Relaxed point defects in YBi15O24 (Pm)

Each is one defect in a periodic cell, named by the atoms that it adds and removes. Nearby atoms may have rearranged, and its site needn't be the most stable one. Unless it was free, the lattice is the bulk crystal's, which may come from another functional.

Bi in place of one O atom (Bi31O47Y2, charge +3), loosely relaxed in r2SCAN:
80
Lattice="7.8557 -7.6795 -0.0166 7.8557 7.6795 -0.0166 -0.1985 0 11.3082" pbc="T T T"
Bi 4.155 -0.187 0.08
Bi 4.288 3.762 0.134
Bi 8.404 -3.559 0.196
Bi 8.324 4.002 0.169
Bi 4.158 -3.973 0.358
O 13.891 0.013 1.01
O 5.99 0.071 1.05
O 3.467 1.66 1.132
O 8.752 -1.57 1.17
O 8.687 6.046 1.239
O 11.429 1.586 1.37
O 11.685 -1.54 1.466
O 8.376 1.396 1.642
O 8.328 -6.327 1.702
O 3.795 -1.394 1.847
O 9.918 3.813 2.032
O 9.951 -3.827 2.153
Bi 6.349 -5.929 2.677
Bi 5.943 -1.786 2.749
Bi 5.976 5.834 2.703
Bi 10.093 -1.837 2.83
Bi 6.266 1.827 2.762
Bi 2.285 1.861 2.853
Bi 9.941 1.91 2.956
Bi 9.81 5.691 3.013
O 6.131 0.006 3.827
O 14.022 -0.035 3.779
O 4.447 2.289 4.037
O 12.256 -2.293 4.094
O 7.655 5.23 4.063
O 7.631 -2.39 4.229
O 7.663 -5.344 4.347
O 7.702 2.158 4.361
O 4.842 -2.406 4.532
O 12.723 2.391 4.64
O 9.893 3.799 4.83
Bi 6.454 -3.82 5.354
Bi 8.041 -0.148 5.644
Bi 4.454 3.772 5.554
Bi 12.215 0.233 5.67
Bi 0.236 0.251 5.702
Bi 7.923 3.853 5.675
Bi 4.281 -0.222 5.765
Bi 9.346 -3.786 6
Bi 11.46 3.722 6.208
O 6.196 -0.303 6.695
O 14.09 0.361 6.691
O 8.999 -1.753 6.904
O 8.858 -5.864 6.996
O 11.322 1.656 7.059
O 8.427 6.293 7.14
O 4.025 1.458 7.202
O 3.716 -1.642 7.303
O 11.948 -1.356 7.284
O 8.305 1.347 7.256
O 9.692 3.825 7.759
O 10.46 -3.824 7.906
Bi 6.122 1.796 8.416
Bi 6.062 5.858 8.412
Bi 6.249 -5.734 8.744
Bi 5.994 -1.956 8.705
Bi 1.955 -1.912 8.688
Bi 10.368 -1.851 8.717
Bi 2.494 1.892 8.745
Bi 9.753 1.908 8.723
O 5.961 -0.009 9.508
O 13.914 -0.009 9.493
O 12.394 -2.343 9.903
O 4.493 2.316 9.905
O 7.929 -5.715 10.039
O 7.768 -2.008 9.986
O 7.797 2.045 9.992
O 7.781 5.58 9.971
O 12.584 2.238 10.27
O 4.685 -2.301 10.359
O 10.056 -3.699 10.523
O 10.018 3.836 10.511
Y 7.625 0.058 11.228
Y -0.158 0.013 11.261
Bi 11.878 0.071 11.28

Bi in place of one O atom (Bi31O47Y2, charge +5), loosely relaxed in r2SCAN:
80
Lattice="7.8557 -7.6795 -0.0166 7.8557 7.6795 -0.0166 -0.1985 0 11.3082" pbc="T T T"
Bi 4.186 -0.025 0.012
Bi 12.153 -0.031 0.011
Bi 8.321 4.074 0.104
Bi 4.187 -3.893 0.177
Bi 8.373 -4.024 0.259
Bi 4.247 3.757 0.279
O 6.012 -0.024 1.042
O 8.76 -6.057 1.068
O 13.974 0.049 1.051
O 8.858 6.131 1.145
O 8.791 -1.526 1.171
O 11.836 -1.749 1.419
O 3.774 1.403 1.605
O 4.061 -1.733 1.729
O 11.45 1.263 1.697
O 8.211 1.506 1.658
O 9.932 3.786 1.944
O 9.975 -3.876 2.08
Bi 6.055 -1.848 2.629
Bi 10.142 -1.832 2.695
Bi 5.91 1.698 2.674
Bi 13.599 1.755 2.776
Bi 6.142 5.746 2.81
Bi 2.134 -1.995 2.913
Bi 2.089 1.823 2.875
Bi 9.823 1.918 2.928
O 6.022 -0.101 3.818
O 13.765 -0.089 3.82
O 7.568 -5.29 3.984
O 12.573 -2.706 4.199
O 4.138 2.018 4.197
O 7.889 5.532 4.154
O 5.347 -2.916 4.412
O 8.329 -2.375 4.647
O 12.391 2.038 4.587
O 6.874 2.519 4.722
O 9.999 3.826 4.812
Bi 7.067 -3.852 5.418
Bi 5.028 3.312 5.539
Bi 0.103 0.154 5.602
Bi 12.107 0.103 5.682
Bi 7.885 0.345 5.673
Bi 4.175 -0.131 5.829
Bi 8.225 4.217 5.921
Bi 11.736 3.639 6.015
Bi 10.162 -2.513 6.079
O 13.979 0.032 6.678
O 6.112 -0.009 6.774
O 8.837 6.294 6.885
O 8.335 -5.892 6.951
O 9.048 -1.028 7.094
O 3.716 1.542 7.093
O 11.48 1.621 7.115
O 8.266 1.875 7.121
O 3.943 -1.668 7.345
O 11.703 -1.608 7.445
O 9.932 3.895 7.702
O 9.605 -3.584 7.869
Bi 1.952 2.031 8.458
Bi 5.916 5.757 8.485
Bi 6.008 -5.817 8.59
Bi 6.069 -1.909 8.566
Bi 9.778 1.962 8.633
Bi 2.201 -1.897 8.677
Bi 5.972 1.846 8.68
Bi 9.98 -1.885 9.176
O 13.812 -0.056 9.476
O 5.886 -0.062 9.578
O 7.775 -5.627 9.87
O 7.866 -1.895 9.883
O 7.792 5.623 9.863
O 7.756 2.039 9.99
O 4.598 -2.402 10.081
O 12.472 -2.43 10.101
O 12.447 2.138 10.21
O 4.477 2.056 10.255
O 9.993 3.851 10.416
O 10.027 -3.806 10.536
Y -0.175 -0.004 11.151
Y 7.655 0.065 11.26

Bi in place of one O atom (Bi31O47Y2, charge -1), loosely relaxed in r2SCAN:
80
Lattice="7.8557 -7.6795 -0.0166 7.8557 7.6795 -0.0166 -0.1985 0 11.3082" pbc="T T T"
Bi 4.221 -0.056 0.026
Bi 11.986 -0.104 0.037
Y 15.631 0.068 -0.034
Bi 4.22 -3.96 0.152
Bi 8.334 -3.697 0.245
Bi 8.326 3.64 0.162
Bi 4.187 3.851 0.356
O 6.036 -0.015 1.043
O 13.801 0.017 1.043
O 8.669 -1.452 1.306
O 11.508 1.645 1.325
O 8.496 1.673 1.315
O 8.238 -5.917 1.415
O 3.768 1.666 1.413
O 11.586 -1.574 1.526
O 3.709 -1.453 1.61
O 8.388 6.359 1.615
O 9.937 -3.873 1.907
O 9.888 3.886 1.987
Bi 5.884 -1.85 2.714
Bi 2.067 1.6 2.717
Bi 6.245 5.831 2.748
Bi 6.079 -5.816 2.91
Bi 9.956 -2.003 2.905
Bi 9.98 1.965 2.889
Bi 2.069 -1.903 3.039
Bi 6.094 1.868 2.955
O 6.059 -0.06 3.811
O 13.985 -0.043 3.798
O 7.679 -2.395 3.98
O 12.432 -2.302 4.178
O 7.802 2.17 4.247
O 4.522 -2.339 4.296
O 7.71 5.342 4.302
O 12.322 2.163 4.354
O 7.474 -5.508 4.511
O 4.842 2.217 4.638
O 10.05 3.764 4.799
Bi 10.067 -4.85 5.389
Bi 12.091 0.026 5.648
Bi 8.026 0.068 5.609
Bi 7.561 -3.572 5.724
Bi 4.083 -3.873 5.802
Bi 0.155 -0.043 5.752
Bi 4.252 0.07 5.833
Bi 8.203 3.785 5.839
Bi 4.677 4.163 5.887
O 13.955 -0.064 6.67
O 6.205 0.066 6.718
O 8.429 -1.651 6.989
O 8.718 1.518 6.993
O 8.53 5.888 6.996
O 11.644 -1.671 7.117
O 3.881 -1.609 7.248
O 11.758 1.546 7.155
O 8.39 -6.642 7.626
O 3.901 1.367 7.582
O 10.054 3.796 7.692
O 9.704 -3.985 7.854
Bi 6.268 -5.824 8.449
Bi 9.889 -2.011 8.533
Bi 5.923 1.902 8.544
Bi 2.116 -1.964 8.604
Bi 5.991 -1.858 8.589
Bi 10.184 1.913 8.612
Bi 6.108 5.836 8.697
Bi 2.097 1.929 8.955
O 5.963 0.037 9.529
O 13.813 0.088 9.528
O 12.379 2.47 9.805
O 7.815 -1.969 9.929
O 7.781 2.058 9.974
O 7.852 5.779 9.989
O 7.763 -5.523 10.059
O 4.577 2.374 10.146
O 4.603 -2.191 10.221
O 12.54 -2.217 10.252
O 10.024 -3.799 10.53
O 9.996 3.806 10.467
Y 7.647 0.038 11.204

Bi in place of one O atom (Bi31O47Y2, charge -3), relaxed in r2SCAN:
80
Lattice="7.8557 -7.6795 -0.0166 7.8557 7.6795 -0.0166 -0.1985 0 11.3082" pbc="T T T"
Bi 4.265 -3.886 0.035
Bi 4.258 3.886 0.042
Y 7.641 -0.003 0.142
Bi 12.093 -0.001 0.164
Bi 8.303 -3.859 0.268
Bi 8.305 3.886 0.268
Bi 3.594 -0.007 1.027
O 13.992 0.001 1.037
O 8.83 -6.104 1.262
O 8.826 6.084 1.254
O 5.826 -0.011 1.388
O 8.49 -1.467 1.518
O 3.991 -2.17 1.609
O 11.685 -1.568 1.582
O 8.476 1.427 1.554
O 11.68 1.561 1.588
O 3.992 2.151 1.605
O 9.833 -3.723 2.069
O 9.814 3.712 2.076
Bi 6.124 -5.771 2.892
Bi 6.183 -1.891 2.877
Bi 6.19 1.882 2.875
Bi 6.127 5.768 2.895
Bi 2.184 -2.072 3.039
Bi 9.961 -1.868 3.002
Bi 9.961 1.861 3.013
Bi 2.187 2.061 3.036
O 14.101 -0.001 3.791
O 6.28 -0.003 3.915
O 7.854 -5.349 4.199
O 7.856 5.353 4.2
O 7.887 -2.212 4.35
O 12.603 -2.295 4.425
O 7.881 2.216 4.356
O 12.6 2.29 4.422
O 4.745 -2.24 4.468
O 4.748 2.234 4.468
O 10.164 -3.788 4.824
O 10.162 3.796 4.828
Bi 4.255 -0.005 5.489
Bi 12.087 -0.005 5.536
Bi 0.177 0.004 5.749
Bi 7.96 0.004 5.683
Bi 8.247 -3.808 5.808
Bi 8.246 3.811 5.815
Bi 4.131 -3.787 5.927
Bi 4.131 3.775 5.924
O 6.061 -0.007 6.58
O 13.936 0.003 6.568
O 3.462 -1.655 6.835
O 3.438 1.648 6.824
O 11.493 -1.531 6.981
O 11.469 1.527 6.964
O 8.301 -6.104 7.212
O 8.319 -1.607 7.232
O 8.308 1.623 7.226
O 8.311 6.114 7.208
O 10.056 -3.763 7.67
O 10.057 3.767 7.673
Bi 6.425 -2.147 8.4
Bi 6.432 2.163 8.416
Bi 6.196 -5.791 8.462
Bi 6.192 5.796 8.461
Bi 2.268 -1.963 8.606
Bi 10.191 -1.897 8.64
Bi 10.189 1.898 8.637
Bi 2.262 1.967 8.604
O 14.093 0.003 9.475
Bi 4.727 0.006 9.557
O 12.197 2.188 9.747
O 4.3 -2.487 9.752
O 12.207 -2.186 9.76
O 4.294 2.494 9.75
O 7.623 -5.486 10.081
O 7.63 5.495 10.077
O 7.603 -2.014 10.215
O 7.617 2.004 10.22
O 9.938 -3.681 10.545
O 9.941 3.697 10.551
Y -0.115 0.003 11.241

Bi in place of one O atom (Bi31O47Y2, charge +2, atomic moments summing to 0.8 μB), loosely relaxed in r2SCAN:
80
Lattice="7.8557 -7.6795 -0.0166 7.8557 7.6795 -0.0166 -0.1985 0 11.3082" pbc="T T T"
Bi 4.214 0.018 0.033
Bi 12.084 0.071 0.078
Bi 8.292 4.015 0.149
Bi 8.311 -4.076 0.245
Bi 4.203 -3.73 0.157
Bi 4.278 3.736 0.229
O 8.839 -1.666 0.971
O 6.032 -0.052 1.071
O 13.937 0.055 1.053
O 8.78 -6.21 1.189
O 8.625 6.017 1.227
O 11.781 -1.652 1.47
O 3.753 -1.628 1.468
O 3.822 1.581 1.469
O 8.401 1.304 1.698
O 11.611 1.407 1.737
O 9.92 3.763 2
O 9.996 -3.884 2.156
Bi 10.04 -1.829 2.655
Bi 6.23 1.781 2.74
Bi 13.754 1.81 2.748
Bi 2.137 -1.985 2.889
Bi 6.05 -1.92 2.917
Bi 2.199 1.811 2.873
Bi 6.001 5.763 2.905
Bi 9.917 1.943 3.075
O 6.142 -0.023 3.844
O 13.854 -0.009 3.821
O 7.77 -5.468 4.044
O 4.463 2.179 4.153
O 12.349 -2.372 4.334
O 7.691 -2.345 4.295
O 7.668 5.46 4.331
O 4.526 -2.245 4.359
O 7.652 2.235 4.403
O 12.5 2.261 4.475
O 10.029 3.858 4.826
Bi 7.628 -4.128 5.633
Bi 0.115 -0.085 5.628
Bi 4.193 -0.057 5.653
Bi 7.924 0.156 5.658
Bi 12.125 0.226 5.664
Bi 4.595 3.517 5.746
Bi 4.023 -3.796 5.914
Bi 8.137 3.917 5.854
Bi 10.116 -2.318 5.975
O 6.063 0.037 6.678
O 13.986 0.026 6.677
O 8.45 -6.009 6.986
O 3.779 1.655 7.056
O 8.514 6.118 7.077
O 3.75 -1.539 7.182
O 8.395 1.673 7.154
O 11.641 1.719 7.152
O 8.536 -1.412 7.355
O 11.539 -1.372 7.384
O 9.998 3.872 7.709
O 9.977 -3.641 7.903
Bi 6.134 -1.927 8.461
Bi 2.133 1.994 8.463
Bi 5.852 5.794 8.495
Bi 6.024 -5.793 8.62
Bi 2.162 -1.913 8.633
Bi 6.188 1.831 8.614
Bi 9.965 1.964 8.63
Bi 9.854 -1.989 9.202
O 6.136 -0.094 9.5
O 13.772 -0.035 9.497
O 4.517 -2.359 9.918
O 7.692 -2.396 9.92
O 7.622 5.536 9.941
O 7.745 -5.685 9.979
O 12.259 -2.379 10.002
O 7.854 1.992 10.028
O 4.638 2.167 10.146
O 12.415 2.229 10.176
O 9.976 3.906 10.47
O 10.003 -3.923 10.595
Y 7.651 7.616 11.175
Y 7.666 0.007 11.284

Bi in place of one O atom (Bi31O47Y2, charge +4, atomic moments summing to 0.8 μB), loosely relaxed in r2SCAN:
80
Lattice="7.8557 -7.6795 -0.0166 7.8557 7.6795 -0.0166 -0.1985 0 11.3082" pbc="T T T"
Bi 12.07 0.073 -0.025
Bi 4.169 -0.218 0.079
Bi 4.281 3.75 0.107
Bi 8.39 -3.584 0.17
Bi 8.312 4.018 0.17
Bi 4.14 -3.971 0.366
O 13.889 0.008 1.021
O 6 0.064 1.068
O 3.46 1.654 1.086
O 8.756 -1.585 1.157
O 8.701 6.057 1.22
O 11.447 1.574 1.402
O 11.699 -1.559 1.472
O 8.323 -6.315 1.69
O 8.38 1.373 1.676
O 3.826 -1.408 1.869
O 9.908 3.809 2.038
O 9.967 -3.835 2.11
Bi 6.355 -5.928 2.672
Bi 5.963 -1.797 2.748
Bi 5.971 5.845 2.714
Bi 10.087 -1.848 2.803
Bi 6.324 1.805 2.766
Bi 2.289 1.854 2.808
Bi 9.972 1.911 2.971
Bi 9.8 5.694 3.006
O 6.179 -0.014 3.842
O 14.071 -0.029 3.802
O 4.453 2.308 4.044
O 7.664 5.18 4.035
O 12.277 -2.309 4.15
O 7.687 -5.321 4.343
O 7.684 -2.417 4.26
O 7.712 2.115 4.425
O 4.891 -2.427 4.554
O 12.75 2.435 4.656
O 9.923 3.812 4.832
Bi 6.449 -3.822 5.37
Bi 8 -0.178 5.644
Bi 4.585 3.738 5.557
Bi 8.051 -7.346 5.687
Bi 12.188 0.243 5.687
Bi 7.971 3.856 5.67
Bi 4.253 -0.233 5.765
Bi 9.425 -3.778 5.942
Bi 11.463 3.738 6.235
O 6.165 -0.284 6.703
O 14.062 0.389 6.706
O 8.815 -1.947 6.938
O 8.733 -5.642 6.969
O 3.975 1.479 7.122
O 11.305 1.674 7.065
O 8.418 6.373 7.163
O 3.69 -1.628 7.315
O 11.888 -1.312 7.264
O 8.315 1.259 7.324
O 10.581 -3.805 7.821
O 9.663 3.831 7.755
Bi 6.17 1.763 8.412
Bi 6.046 5.883 8.407
Bi 6.006 -1.972 8.71
Bi 1.933 -1.893 8.686
Bi 10.348 -1.891 8.721
Bi 2.523 1.949 8.72
Bi 9.771 1.911 8.743
Bi 6.222 -5.712 8.764
O 5.96 -0.021 9.519
O 13.884 0.003 9.5
O 12.352 -2.326 9.881
O 4.475 2.32 9.856
O 7.91 -5.704 10.043
O 7.774 -2.012 9.982
O 7.779 2.048 10.003
O 7.735 5.579 9.961
O 12.56 2.227 10.295
O 4.722 -2.317 10.392
O 10.047 -3.728 10.467
O 10.002 3.847 10.512
Y -0.167 0.02 11.247
Y 7.631 0.042 11.228

Bi in place of one O atom (Bi31O47Y2, charge -2, atomic moments summing to 0.7 μB), loosely relaxed in r2SCAN:
80
Lattice="7.8557 -7.6795 -0.0166 7.8557 7.6795 -0.0166 -0.1985 0 11.3082" pbc="T T T"
Bi 4.255 -3.882 0.032
Bi 4.248 3.883 0.042
Y 7.688 -0.007 0.15
Bi 12.083 0.001 0.173
Bi 8.304 -3.881 0.286
Bi 8.303 3.91 0.283
Bi 3.737 -0.008 0.833
O 13.986 0.004 1.038
O 8.829 -6.097 1.237
O 8.822 6.081 1.23
O 5.88 -0.014 1.369
O 8.522 -1.484 1.52
O 4.005 -2.101 1.616
O 11.695 -1.565 1.593
O 8.506 1.43 1.565
O 11.69 1.566 1.596
O 4.01 2.079 1.611
O 9.877 -3.747 2.073
O 9.847 3.736 2.081
Bi 6.101 -5.775 2.892
Bi 6.205 -1.899 2.898
Bi 6.217 1.886 2.894
Bi 6.101 5.775 2.894
Bi 2.177 -2.045 3.008
Bi 9.98 -1.881 3.012
Bi 9.981 1.876 3.024
Bi 2.184 2.034 3.004
O 14.088 0 3.8
O 6.279 -0.004 3.917
O 7.869 -5.345 4.169
O 7.865 5.347 4.171
O 12.594 -2.298 4.435
O 7.906 -2.214 4.352
O 7.903 2.215 4.359
O 12.596 2.297 4.435
O 4.755 -2.24 4.476
O 4.764 2.237 4.476
O 10.168 -3.834 4.82
O 10.163 3.841 4.826
Bi 4.238 -0.004 5.496
Bi 12.071 -0.003 5.553
Bi 7.944 0.003 5.724
Bi 8.247 -3.835 5.778
Bi 0.164 0.003 5.754
Bi 8.242 3.838 5.785
Bi 4.128 -3.769 5.929
Bi 4.131 3.758 5.924
O 6.03 -0.012 6.6
O 13.924 0.004 6.583
O 3.444 -1.649 6.842
O 3.429 1.645 6.834
O 11.49 -1.527 7.004
O 11.465 1.531 6.983
O 8.286 -6.098 7.209
O 8.291 6.105 7.205
O 8.293 -1.602 7.267
O 8.283 1.617 7.26
O 10.037 -3.763 7.669
O 10.036 3.768 7.672
Bi 6.446 -2.184 8.442
Bi 6.174 -5.801 8.462
Bi 6.457 2.198 8.463
Bi 6.166 5.806 8.462
Bi 2.234 -1.98 8.606
Bi 10.178 1.901 8.646
Bi 2.232 1.987 8.605
Bi 10.181 -1.9 8.65
Bi 4.742 0.006 9.39
O 14.069 0.003 9.471
O 4.279 -2.487 9.75
O 12.197 -2.196 9.776
O 12.188 2.199 9.761
O 4.278 2.494 9.754
O 7.605 -5.487 10.076
O 7.611 5.495 10.072
O 7.603 -2.015 10.237
O 7.624 1.999 10.244
O 9.925 -3.703 10.546
O 9.929 3.718 10.552
Y -0.129 0.005 11.237

Bi in place of one Y atom (Bi31O48Y, charge +2), loosely relaxed in r2SCAN:
80
Lattice="7.8557 -7.6795 -0.0166 7.8557 7.6795 -0.0166 -0.1985 0 11.3082" pbc="T T T"
Bi 11.914 0.017 0.127
Bi 7.852 7.676 0.111
Bi 4.158 -3.826 0.189
Bi 4.126 0.01 0.169
Bi 4.157 3.828 0.184
Bi 8.305 -3.549 0.272
Bi 8.306 3.55 0.267
O 13.852 0 1.006
O 6.014 0.004 1.081
O 8.644 -1.593 1.274
O 8.645 1.592 1.275
O 8.404 -6.224 1.545
O 11.639 -1.607 1.547
O 8.403 6.223 1.549
O 3.714 -1.582 1.581
O 3.711 1.603 1.568
O 11.639 1.623 1.55
O 9.893 -3.848 2.051
O 9.891 3.854 2.05
Bi 6.134 -5.777 2.897
Bi 6.01 -1.874 2.898
Bi 6.014 1.88 2.896
Bi 6.13 5.783 2.895
Bi 9.982 -1.942 2.973
Bi 9.969 1.949 2.978
Bi 2.112 -1.954 3.064
Bi 2.107 1.959 3.064
O 13.991 0.002 3.827
O 6.051 0.003 3.864
O 7.814 -5.34 4.221
O 7.75 -2.285 4.202
O 7.763 2.297 4.186
O 7.8 5.348 4.234
O 4.548 -2.267 4.411
O 12.487 -2.222 4.44
O 4.556 2.272 4.413
O 12.509 2.227 4.457
O 10.098 -3.782 4.839
O 10.099 3.786 4.839
Bi 12.184 0.007 5.644
Bi 0.228 -0.006 5.708
Bi 4.266 0.002 5.716
Bi 8.047 -0.01 5.652
Bi 8.186 -3.787 5.783
Bi 8.185 3.791 5.78
Bi 4.115 -3.869 5.862
Bi 4.115 3.879 5.857
O 6.17 -0.004 6.676
O 14.051 -0.002 6.691
O 8.616 -6.064 7.019
O 8.632 -1.611 6.994
O 8.626 1.604 6.995
O 8.618 6.06 7.019
O 11.792 -1.572 7.23
O 11.788 1.566 7.244
O 3.889 -1.523 7.284
O 3.889 1.515 7.294
O 10.109 -3.838 7.684
O 10.105 3.834 7.686
Bi 5.962 -1.887 8.529
Bi 5.956 1.883 8.534
Bi 5.93 -5.869 8.569
Bi 2.217 -1.941 8.623
Bi 10.101 -1.947 8.605
Bi 2.205 1.936 8.62
Bi 10.078 1.94 8.599
Bi 5.94 5.863 8.556
O 13.345 -0.008 9.45
O 5.951 -0.003 9.472
O 12.259 -2.395 9.946
O 4.44 -2.299 10.013
O 7.655 -2.05 10.023
O 7.664 2.046 10.017
O 4.453 2.274 10.043
O 12.276 2.357 9.998
O 7.678 -6.064 10.073
O 7.672 6.047 10.082
O 9.914 -3.784 10.517
O 9.916 3.783 10.516
Y 7.574 -0.001 11.182

Bi in place of one Y atom (Bi31O48Y, charge +1, atomic moments summing to 0.9 μB), loosely relaxed in r2SCAN:
80
Lattice="7.8557 -7.6795 -0.0166 7.8557 7.6795 -0.0166 -0.1985 0 11.3082" pbc="T T T"
Bi 0.069 -0.002 0.054
Bi 12.023 0.022 0.089
Bi 4.15 -3.879 0.174
Bi 8.275 -3.636 0.233
Bi 4.122 0.015 0.165
Bi 8.266 3.63 0.225
Bi 4.155 3.876 0.169
O 13.93 0.011 0.99
O 6.005 0.005 1.072
O 8.634 -1.566 1.285
O 8.627 1.56 1.289
O 11.654 -1.589 1.492
O 3.708 1.613 1.549
O 11.642 1.61 1.489
O 8.379 -6.174 1.61
O 3.714 -1.583 1.569
O 8.371 6.181 1.62
O 9.955 -3.835 2.048
O 9.95 3.843 2.047
Bi 6.216 -5.789 2.88
Bi 6.019 -1.873 2.9
Bi 9.998 -1.911 2.916
Bi 6.025 1.886 2.898
Bi 9.973 1.923 2.925
Bi 6.213 5.799 2.874
Bi 2.111 -1.969 3.058
Bi 2.107 1.976 3.06
O 14.064 0.004 3.809
O 6.069 0.007 3.855
O 7.751 -2.276 4.216
O 7.77 2.302 4.185
O 7.826 -5.343 4.269
O 7.807 5.365 4.293
O 4.579 -2.264 4.438
O 12.517 -2.228 4.409
O 12.54 2.236 4.429
O 4.588 2.275 4.437
O 10.099 -3.771 4.859
O 10.099 3.781 4.861
Bi 12.156 0.009 5.611
Bi 4.229 0.002 5.723
Bi 8.026 -0.013 5.658
Bi 8.189 -3.763 5.791
Bi 0.21 -0.008 5.763
Bi 8.187 3.772 5.791
Bi 4.126 -3.907 5.858
Bi 4.127 3.922 5.852
O 14.008 -0.002 6.644
O 6.134 -0.005 6.667
O 8.558 -1.602 7.033
O 8.55 1.597 7.032
O 11.689 -1.559 7.144
O 8.478 -6.089 7.163
O 11.687 1.552 7.162
O 8.487 6.082 7.159
O 3.81 -1.527 7.264
O 3.809 1.51 7.284
O 10.077 -3.836 7.699
O 10.077 3.83 7.701
Bi 5.966 -1.887 8.528
Bi 5.951 1.874 8.535
Bi 6.05 -5.81 8.567
Bi 10.113 -1.925 8.587
Bi 10.078 1.913 8.577
Bi 6.063 5.798 8.55
Bi 2.212 -1.962 8.663
Bi 2.186 1.954 8.657
O 5.964 -0.009 9.476
O 13.804 -0.01 9.472
O 12.244 -2.361 9.871
O 12.269 2.305 9.944
O 4.417 -2.337 9.977
O 7.6 -2.092 10.039
O 7.617 2.079 10.028
O 4.444 2.291 10.034
O 7.569 -5.598 10.144
O 7.548 5.581 10.158
O 9.917 -3.781 10.52
O 9.915 3.773 10.52
Y 7.589 -0.006 11.21
